Relaxed structures from a DFT study of the gas-phase ligand exchange Cu(dmap)2 + BH3 → CuH(dmap) + BH2OCH(CH2N(CH3)2)(CH3); dmap: 1-dimethylamino-2-propoxide

They can include metastable forms and fragments. Learned potentials proposed many of the starting structures.

A free molecule (1 B, 5 C, 14 H, 1 N and 1 O atoms, singlet), relaxed in ωB97X-D3(BJ):
22
pbc="F F F"
B -0.163 -1.456 -0.727
H -0.937 -2.137 -0.061
H 0.673 -2.085 -1.341
O -0.789 -0.389 -1.486
C -1.389 0.482 -0.56
H -2.372 0.075 -0.249
C -1.587 1.861 -1.171
H -0.618 2.292 -1.471
H -2.22 1.786 -2.067
H -2.072 2.547 -0.457
C -0.464 0.489 0.697
H -1.01 0.164 1.592
H -0.017 1.474 0.9
N 0.609 -0.508 0.417
C 1.777 0.147 -0.211
H 2.52 -0.62 -0.462
H 2.217 0.888 0.476
H 1.444 0.635 -1.135
C 1.023 -1.262 1.611
H 0.145 -1.761 2.04
H 1.482 -0.595 2.358
H 1.749 -2.028 1.307

The reactants' complex (1 B, 10 C, 1 Cu, 27 H, 2 N and 2 O atoms, doublet), relaxed in ωB97X-D3(BJ):
43
pbc="F F F"
Cu 0.212 -0.054 0.127
C 1.624 0.489 -3.608
H 2.405 1.263 -3.57
H 0.661 0.986 -3.81
H 1.852 -0.196 -4.441
C 1.564 -0.245 -2.27
H 2.548 -0.742 -2.119
O 1.295 0.643 -1.228
C 0.481 -1.329 -2.294
H 0.734 -2.171 -2.967
H -0.46 -0.876 -2.647
N 0.243 -1.821 -0.92
C 1.365 -2.652 -0.449
H 1.501 -3.525 -1.113
H 2.289 -2.06 -0.438
H 1.156 -2.989 0.573
C -1.014 -2.576 -0.828
H -1.171 -2.889 0.212
H -0.986 -3.463 -1.487
H -1.852 -1.932 -1.126
C -2.947 0.767 1.006
H -2.579 0.861 -0.028
H -3.655 -0.074 1.027
H -3.49 1.689 1.271
C -1.802 0.493 1.974
H -2.221 0.245 2.966
O -1.09 -0.635 1.496
C -0.815 1.647 2.188
H -0.195 1.383 3.053
H -1.333 2.595 2.416
N 0.089 1.806 1.026
C -0.396 2.804 0.058
H 0.25 2.768 -0.829
H -1.424 2.576 -0.244
H -0.376 3.815 0.505
C 1.455 2.168 1.445
H 2.094 2.199 0.552
H 1.838 1.402 2.132
H 1.462 3.151 1.949
B -0.037 -1.269 2.451
H -0.246 -0.906 3.596
H -0.113 -2.479 2.324
H 1.083 -0.867 2.072

An intermediate (1 B, 10 C, 1 Cu, 27 H, 2 N and 2 O atoms, doublet), relaxed in ωB97X-D3(BJ):
43
pbc="F F F"
Cu -0.164 0.235 -0.212
C 0.284 -1.488 -3.872
H 0.952 -1.29 -4.727
H -0.726 -1.12 -4.117
H 0.223 -2.576 -3.724
C 0.787 -0.823 -2.592
H 1.811 -1.213 -2.396
O -0.061 -1.102 -1.524
C 0.879 0.692 -2.767
H -0.087 1.057 -3.152
H 1.673 0.999 -3.474
N 1.092 1.331 -1.45
C 2.463 1.103 -0.958
H 2.572 1.572 0.027
H 2.646 0.027 -0.85
H 3.202 1.53 -1.661
C 0.816 2.771 -1.528
H -0.227 2.927 -1.838
H 0.964 3.226 -0.542
H 1.485 3.255 -2.263
C 0.34 -0.377 4.184
H -0.094 0.6 4.444
H 1.411 -0.356 4.432
H -0.145 -1.153 4.799
C 0.163 -0.669 2.697
H 0.613 -1.654 2.482
O 0.864 0.262 1.891
C -1.32 -0.712 2.321
H -1.77 0.259 2.563
H -1.844 -1.486 2.912
N -1.517 -0.962 0.88
C -1.334 -2.391 0.574
H -0.315 -2.701 0.833
H -2.062 -2.995 1.147
H -1.46 -2.548 -0.502
C -2.86 -0.541 0.458
H -3.644 -1.11 0.991
H -2.992 0.531 0.666
H -2.966 -0.713 -0.623
B 0.269 1.606 1.723
H 1.12 2.407 1.402
H -0.435 2.002 2.631
H -0.608 1.589 0.716
